Relaxed surfaces of CsKSe2 (Pmc21)

Miller indices refer to the conventional cell with roughly a = 4.5 Å, b = 5.7 Å, c = 10.4 Å. A slab's termination, or an adsorbate's site, needn't be the most stable one. Unless it was free, the lattice is the bulk crystal's, which may come from another functional.

A (010) slab (6 Cs, 6 K and 12 Se atoms), relaxed in r2SCAN+rVV10 with the first 12 atoms held:
24
Lattice="4.5449 0 0 0 10.1901 0 0 0 34.6144" pbc="T T F"
Se 0 4.133 13.377
Cs 2.272 1.395 14.039
Cs 2.272 6.49 14.726
Se 0 9.228 15.388
Se 0 0.977 16.846
K 2.272 3.686 16.948
K 2.272 8.781 17.666
Se 0 6.072 17.768
Se 0 4.133 19.226
Cs 2.272 1.395 19.888
Cs 2.272 6.49 20.575
Se 0 9.228 21.237
Cs 2.272 1.313 8.198
Se 0 9.387 9.405
Se 0 1.152 10.852
K 2.272 3.855 11.161
K 2.272 8.565 11.505
Se 0 6.045 11.901
Se 0 0.95 22.714
K 2.272 3.47 23.11
K 2.272 8.95 23.453
Se 0 6.247 23.762
Se 0 4.292 25.209
Cs 2.272 6.408 26.417

A (011) slab (6 Cs, 6 K and 12 Se atoms), relaxed in r2SCAN+rVV10 with the first 8 atoms held:
24
Lattice="4.5449 0 0 0 11.7495 0 0 0 31.0668" pbc="T T F"
Cs 2.272 8.318 13.263
Se 0 2.481 14.168
K 2.272 0.004 14.645
Se 0 6.946 15.606
Se 0 9.353 15.905
Se 0 1.526 16.398
Cs 2.272 4.241 16.395
K 2.272 7.692 17.804
Cs 2.272 5.262 8.392
Se 0 11.18 9.226
K 2.272 9.042 9.683
Se 0 4.16 10.604
Se 0 6.578 10.76
Cs 2.272 1.351 11.105
Se 0 10.407 11.51
K 2.272 4.777 12.854
Cs 2.272 11.244 18.353
Se 0 5.555 19.222
K 2.272 3.081 19.849
Se 0 0.796 20.871
Se 0 10.098 20.951
Se 0 4.577 21.44
Cs 2.272 7.177 21.522
K 2.272 11.529 22.691

A (021) slab (8 Cs, 8 K and 16 Se atoms), relaxed in r2SCAN+rVV10 with the first 14 atoms held:
32
Lattice="4.5449 0 0 0 21.203 0 0 0 29.6902" pbc="T T F"
Se 0 1.773 12.948
Cs 2.272 20.161 13.067
K 2.272 6.671 13.165
Se 0 9.19 13.295
Se 0 4.039 13.815
Cs 2.272 15.074 13.812
Se 0 7.729 15.232
K 2.272 1.972 15.261
Se 0 13.181 15.759
Cs 2.272 10.366 15.878
K 2.272 18.079 15.976
Se 0 20.599 16.106
Cs 2.272 5.28 16.623
Se 0 15.447 16.626
Cs 2.272 13.406 8.297
Se 0 11.662 10.011
K 2.272 16.674 10.543
Se 0 18.897 10.672
Se 0 13.928 10.887
Cs 2.272 3.326 11.079
K 2.272 11.528 12.261
Se 0 17.527 12.655
K 2.272 13.637 17.938
Se 0 19.101 17.997
Cs 2.272 0.356 18.7
Se 0 3.452 18.753
K 2.272 8.341 18.888
Se 0 10.988 18.945
Se 0 5.824 19.363
K 2.272 4.312 20.813
Se 0 9.429 20.825
Cs 2.272 11.806 21.464

A (010) slab (6 Cs, 6 K and 12 Se atoms), relaxed in r2SCAN+rVV10:
24
Lattice="4.5449 0 0 0 10.1901 0 0 0 34.6448" pbc="T T F"
K 2.272 4.031 8.235
Se 0 5.905 9.06
Se 0 3.939 10.479
Cs 2.272 1.157 11.212
Cs 2.272 6.597 11.681
Se 0 9.197 12.68
Se 0 1.036 13.998
K 2.272 3.771 13.985
Se 0 6.118 14.857
K 2.272 8.761 14.901
Se 0 4.156 16.292
Cs 2.272 1.42 16.971
Cs 2.272 6.515 17.674
Se 0 9.251 18.353
K 2.272 3.666 19.744
Se 0 1.023 19.788
Se 0 6.131 20.647
K 2.272 8.866 20.66
Se 0 4.102 21.965
Cs 2.272 1.502 22.964
Cs 2.272 6.252 23.433
Se 0 9.034 24.165
Se 0 0.81 25.585
K 2.272 9.126 26.409

A (011) slab (8 Cs, 8 K and 16 Se atoms), relaxed in r2SCAN+rVV10 with the first 13 atoms held:
32
Lattice="4.5449 0 0 0 11.7495 0 0 0 36.1397" pbc="T T F"
K 2.272 0.004 14.645
Se 0 6.946 15.606
Se 0 9.353 15.905
Se 0 1.526 16.398
Cs 2.272 4.241 16.395
K 2.272 7.692 17.804
Cs 2.272 11.23 18.336
Se 0 5.393 19.241
K 2.272 2.916 19.718
Se 0 9.857 20.679
Se 0 0.515 20.978
Se 0 4.438 21.471
Cs 2.272 7.153 21.468
Cs 2.272 5.314 8.418
Se 0 11.201 9.282
K 2.272 9.069 9.746
Se 0 4.191 10.621
Se 0 6.607 10.794
Cs 2.272 1.386 11.136
Se 0 10.443 11.572
K 2.272 4.809 12.871
Cs 2.272 8.332 13.316
Se 0 2.516 14.186
K 2.272 10.585 22.835
Cs 2.272 2.404 23.442
Se 0 8.477 24.29
K 2.272 6.011 24.93
Se 0 1.287 26.049
Se 0 3.732 25.951
Se 0 7.513 26.515
Cs 2.272 10.116 26.577
K 2.272 2.726 27.779
